Relaxed structures from a DFT study of CH4 adsorbed on Si(111), with one H on each top Si atom

They can include metastable forms and reference structures, such as a clean host or a free molecule. Learned potentials proposed many of the starting structures, and made any amorphous part.

A slab (CH22Si54), relaxed in r2SCAN+rVV10 with the first 27 atoms held:
77
Lattice="11.531 0 0 -5.7655 9.9862 0 0 0 27" pbc="T T F"
H 1.922 1.11 5
H 5.766 1.11 5
H 9.609 1.11 5
H 0 4.438 5
H 3.844 4.438 5
H 7.687 4.438 5
H -1.922 7.767 5
H 1.922 7.767 5
H 5.766 7.767 5
Si 1.922 1.11 6.496
Si 5.766 1.11 6.496
Si 9.609 1.11 6.496
Si 0 4.438 6.496
Si 3.844 4.438 6.496
Si 7.687 4.438 6.496
Si -1.922 7.767 6.496
Si 1.922 7.767 6.496
Si 5.766 7.767 6.496
Si 0 0 7.28
Si 3.844 0 7.28
Si 7.687 0 7.28
Si -1.922 3.329 7.28
Si 1.922 3.329 7.28
Si 5.766 3.329 7.28
Si -3.844 6.657 7.28
Si 0 6.657 7.28
Si 3.844 6.657 7.28
Si 3.843 -0.001 9.63
Si 7.688 0 9.629
Si -1.922 3.328 9.628
Si 1.922 3.329 9.629
Si 5.766 3.329 9.629
Si -3.843 6.659 9.63
Si 0.001 6.657 9.629
Si 3.844 6.657 9.629
Si -5.764 9.985 9.63
Si 0 2.219 10.413
Si 3.845 2.219 10.415
Si 7.688 2.218 10.417
Si -1.921 5.546 10.413
Si 1.923 5.548 10.416
Si 5.767 5.547 10.415
Si -3.842 8.876 10.423
Si 0.001 8.876 10.415
Si 3.845 8.876 10.415
Si 0 2.22 12.762
Si 3.845 2.22 12.765
Si 7.688 2.218 12.769
Si -1.921 5.546 12.762
Si 1.923 5.547 12.767
Si 5.767 5.547 12.766
Si -3.841 8.877 12.779
Si 0.002 8.876 12.765
Si 3.845 8.877 12.766
Si 1.922 1.115 13.529
Si 5.765 1.108 13.529
Si 9.611 1.109 13.529
Si 0.001 4.437 13.527
Si 3.846 4.438 13.529
Si 7.69 4.438 13.529
Si -1.915 7.761 13.529
Si 1.924 7.766 13.529
Si 5.765 7.765 13.53
H 1.916 1.137 15.023
H 5.763 1.106 15.025
H 9.615 1.109 15.024
H -0.001 4.436 15.023
H 3.846 4.436 15.025
H 7.691 4.441 15.025
H -1.899 7.745 15.023
H 1.923 7.768 15.024
H 5.753 7.758 15.026
H -3.906 8.852 16.504
H -2.406 9.698 16.936
C -3.271 9.167 17.33
H -2.938 8.292 17.884
H -3.833 9.826 17.988

A slab (CH22Si54), relaxed in r2SCAN+rVV10 with the first 27 atoms held:
77
Lattice="11.531 0 0 -5.7655 9.9862 0 0 0 27" pbc="T T F"
H 1.922 1.11 5
H 5.766 1.11 5
H 9.609 1.11 5
H 0 4.438 5
H 3.844 4.438 5
H 7.687 4.438 5
H -1.922 7.767 5
H 1.922 7.767 5
H 5.766 7.767 5
Si 1.922 1.11 6.496
Si 5.766 1.11 6.496
Si 9.609 1.11 6.496
Si 0 4.438 6.496
Si 3.844 4.438 6.496
Si 7.687 4.438 6.496
Si -1.922 7.767 6.496
Si 1.922 7.767 6.496
Si 5.766 7.767 6.496
Si 0 0 7.28
Si 3.844 0 7.28
Si 7.687 0 7.28
Si -1.922 3.329 7.28
Si 1.922 3.329 7.28
Si 5.766 3.329 7.28
Si -3.844 6.657 7.28
Si 0 6.657 7.28
Si 3.844 6.657 7.28
Si 0.002 -0.001 9.63
Si 3.843 -0.001 9.63
Si 7.688 0.001 9.628
Si -1.921 3.329 9.629
Si 1.922 3.329 9.629
Si 5.766 3.329 9.629
Si -3.843 6.658 9.63
Si 0 6.657 9.629
Si 3.844 6.657 9.629
Si 0.001 2.219 10.416
Si 3.844 2.218 10.416
Si 7.688 2.22 10.416
Si -1.921 5.547 10.416
Si 1.923 5.547 10.416
Si 5.766 5.547 10.416
Si -3.843 8.876 10.422
Si 0.002 8.877 10.413
Si 3.844 8.877 10.412
Si 0.001 2.218 12.768
Si 3.845 2.218 12.767
Si 7.688 2.22 12.768
Si -1.92 5.548 12.767
Si 1.923 5.547 12.767
Si 5.766 5.548 12.767
Si -3.843 8.874 12.776
Si 0.003 8.877 12.762
Si 3.843 8.877 12.762
Si 1.923 1.109 13.531
Si 5.767 1.108 13.528
Si 9.611 1.108 13.528
Si 0.002 4.437 13.53
Si 3.845 4.437 13.53
Si 7.689 4.439 13.529
Si -1.914 7.766 13.529
Si 1.923 7.767 13.527
Si 5.761 7.766 13.529
H 1.924 1.115 15.027
H 5.767 1.105 15.024
H 9.611 1.105 15.024
H 0.001 4.438 15.025
H 3.846 4.437 15.025
H 7.689 4.439 15.026
H -1.894 7.765 15.023
H 1.924 7.77 15.023
H 5.74 7.765 15.023
H -3.853 8.652 16.727
H -3.839 6.877 16.781
C -3.816 7.784 17.383
H -2.897 7.81 17.965
H 6.857 7.798 18.052

A slab (CH22Si54), relaxed in r2SCAN+rVV10 with the first 27 atoms held:
77
Lattice="11.531 0 0 -5.7655 9.9862 0 0 0 27" pbc="T T F"
H 1.922 1.11 5
H 5.766 1.11 5
H 9.609 1.11 5
H 0 4.438 5
H 3.844 4.438 5
H 7.687 4.438 5
H -1.922 7.767 5
H 1.922 7.767 5
H 5.766 7.767 5
Si 1.922 1.11 6.496
Si 5.766 1.11 6.496
Si 9.609 1.11 6.496
Si 0 4.438 6.496
Si 3.844 4.438 6.496
Si 7.687 4.438 6.496
Si -1.922 7.767 6.496
Si 1.922 7.767 6.496
Si 5.766 7.767 6.496
Si 0 0 7.28
Si 3.844 0 7.28
Si 7.687 0 7.28
Si -1.922 3.329 7.28
Si 1.922 3.329 7.28
Si 5.766 3.329 7.28
Si -3.844 6.657 7.28
Si 0 6.657 7.28
Si 3.844 6.657 7.28
Si 0 0 9.63
Si 3.844 -0.001 9.629
Si -1.921 3.329 9.629
Si 1.922 3.329 9.629
Si 5.766 3.328 9.627
Si -3.843 6.657 9.629
Si 0.001 6.657 9.629
Si 3.844 6.658 9.629
Si 1.923 9.985 9.63
Si 0.001 2.219 10.417
Si 3.845 2.219 10.414
Si 7.688 2.219 10.413
Si -1.921 5.547 10.416
Si 1.923 5.548 10.417
Si 5.767 5.546 10.413
Si -3.843 8.876 10.417
Si 0.002 8.876 10.416
Si 3.845 8.876 10.42
Si 0.002 2.219 12.769
Si 3.846 2.218 12.764
Si 7.689 2.219 12.763
Si -1.92 5.547 12.768
Si 1.924 5.547 12.768
Si 5.768 5.545 12.762
Si -3.842 8.875 12.769
Si 0.002 8.876 12.768
Si 3.847 8.876 12.773
Si 1.926 1.11 13.528
Si 5.768 1.109 13.528
Si 9.609 1.111 13.53
Si 0.002 4.437 13.53
Si 3.847 4.437 13.528
Si 7.689 4.436 13.527
Si -1.919 7.766 13.53
Si 1.924 7.766 13.531
Si 5.769 7.761 13.529
H 1.935 1.116 15.023
H 5.769 1.111 15.024
H 9.6 1.123 15.024
H 0.002 4.437 15.026
H 3.85 4.436 15.024
H 7.687 4.435 15.023
H 5.774 7.743 15.023
H -1.919 7.766 15.026
H 1.923 7.765 15.027
H -5.522 9.936 16.559
H 4.428 9.277 17.025
C 5.295 9.835 17.373
H 10.747 0.838 17.703
H 5.762 9.305 18.201

A slab (CH22Si54), relaxed in r2SCAN+rVV10 with the first 27 atoms held:
77
Lattice="11.531 0 0 -5.7655 9.9862 0 0 0 27" pbc="T T F"
H 1.922 1.11 5
H 5.766 1.11 5
H 9.609 1.11 5
H 0 4.438 5
H 3.844 4.438 5
H 7.687 4.438 5
H -1.922 7.767 5
H 1.922 7.767 5
H 5.766 7.767 5
Si 1.922 1.11 6.496
Si 5.766 1.11 6.496
Si 9.609 1.11 6.496
Si 0 4.438 6.496
Si 3.844 4.438 6.496
Si 7.687 4.438 6.496
Si -1.922 7.767 6.496
Si 1.922 7.767 6.496
Si 5.766 7.767 6.496
Si 0 0 7.28
Si 3.844 0 7.28
Si 7.687 0 7.28
Si -1.922 3.329 7.28
Si 1.922 3.329 7.28
Si 5.766 3.329 7.28
Si -3.844 6.657 7.28
Si 0 6.657 7.28
Si 3.844 6.657 7.28
Si 0 0 9.629
Si 3.845 0 9.629
Si 7.688 0 9.629
Si -1.921 3.328 9.629
Si 1.922 3.328 9.63
Si 5.766 3.328 9.629
Si -3.843 6.657 9.627
Si 0.001 6.657 9.629
Si 3.844 6.657 9.629
Si 0.001 2.219 10.418
Si 3.844 2.219 10.418
Si 7.688 2.218 10.416
Si -1.921 5.547 10.413
Si 1.923 5.547 10.418
Si 5.767 5.547 10.413
Si -3.843 8.875 10.413
Si 0.001 8.876 10.416
Si 3.844 8.876 10.416
Si 0.002 2.218 12.77
Si 3.845 2.218 12.77
Si 7.689 2.218 12.768
Si -1.921 5.547 12.763
Si 1.923 5.546 12.77
Si 5.767 5.547 12.763
Si -3.842 8.874 12.762
Si 0.001 8.875 12.768
Si 3.845 8.875 12.768
Si 1.924 1.105 13.528
Si 5.767 1.108 13.53
Si 9.611 1.108 13.53
Si -0.001 4.439 13.529
Si 3.848 4.438 13.529
Si 7.689 4.438 13.528
Si -1.921 7.765 13.527
Si 1.924 7.766 13.53
Si 5.768 7.765 13.527
H 1.924 1.089 15.022
H 5.767 1.108 15.027
H 9.611 1.108 15.026
H -0.013 4.445 15.023
H 3.86 4.445 15.023
H 7.689 4.44 15.023
H -1.923 7.764 15.023
H 1.924 7.766 15.027
H 5.77 7.764 15.023
H 1.036 2.79 16.998
H 2.812 2.79 16.995
H 1.924 4.328 17.011
C 1.925 3.299 17.366
H 1.926 3.289 18.454
